Relaxed structures from a DFT study of the aqueous cleavage of the Ge-H bond of GeH(SiH3)(OH)-H (a cluster model of SiGe) by water; 3 further explicit waters

They can include metastable forms and fragments. Learned potentials proposed many of the starting structures.

The reactants' complex (1 Ge, 14 H, 5 O and 1 Si atoms, singlet), relaxed in B3LYP-D4 in a continuum of water:
21
pbc="F F F"
O -1.718 -0.945 0.293
Ge -0.877 -1.424 1.851
Si 1.292 -0.405 1.913
H -1.79 -0.974 3.013
O -0.352 -1.753 -1.886
O -1.78 1.776 0.056
O 0.632 2.393 -1.052
O 1.654 0.08 -2.069
H -1.769 0.043 0.212
H -0.843 -2.959 1.763
H 1.96 -0.74 3.197
H 1.159 1.069 1.804
H 2.122 -0.906 0.789
H -0.952 -1.723 -2.646
H -0.9 -1.465 -1.106
H -0.905 2.031 -0.335
H -1.791 2.184 0.935
H 2.351 -0.25 -1.481
H 0.555 3.006 -1.798
H 0.934 -0.602 -2.015
H 1.018 1.563 -1.437

The products' complex (1 Ge, 14 H, 5 O and 1 Si atoms, singlet), relaxed in B3LYP-D4 in a continuum of water:
21
pbc="F F F"
O -0.772 -0.192 -2.182
Ge 0.732 0.745 -1.844
Si 2.382 -0.546 -0.683
H -3.291 0.902 0.387
O -0.779 -1.146 2.152
O -1.064 -2.191 -0.345
O -0.125 1.49 1.953
O 0.285 2.075 -0.663
H -0.905 -0.913 -1.516
H 1.062 1.429 -3.18
H 1.916 -0.798 0.7
H 2.575 -1.83 -1.401
H 3.657 0.214 -0.658
H -0.948 -1.826 0.57
H -1.62 -1.175 2.632
H -2.636 0.651 0.091
H -0.366 -2.854 -0.445
H -0.548 -0.183 2.093
H 0.023 1.725 1.002
H 0.718 1.677 2.392
H -0.296 2.747 -1.055

A reactant or product on its own (1 Ge, 6 H, 2 O and 1 Si atoms, singlet), relaxed in B3LYP-D4 in a continuum of water:
10
pbc="F F F"
O 0.679 1.794 0.521
Ge 0.283 0.341 -0.503
O 1.785 -0.688 -0.559
Si -1.33 -0.91 0.736
H 1.128 2.487 0.011
H -0.002 0.835 -1.933
H 2.411 -0.379 -1.233
H -2.564 -0.099 0.873
H -1.626 -2.17 0.012
H -0.765 -1.211 2.075
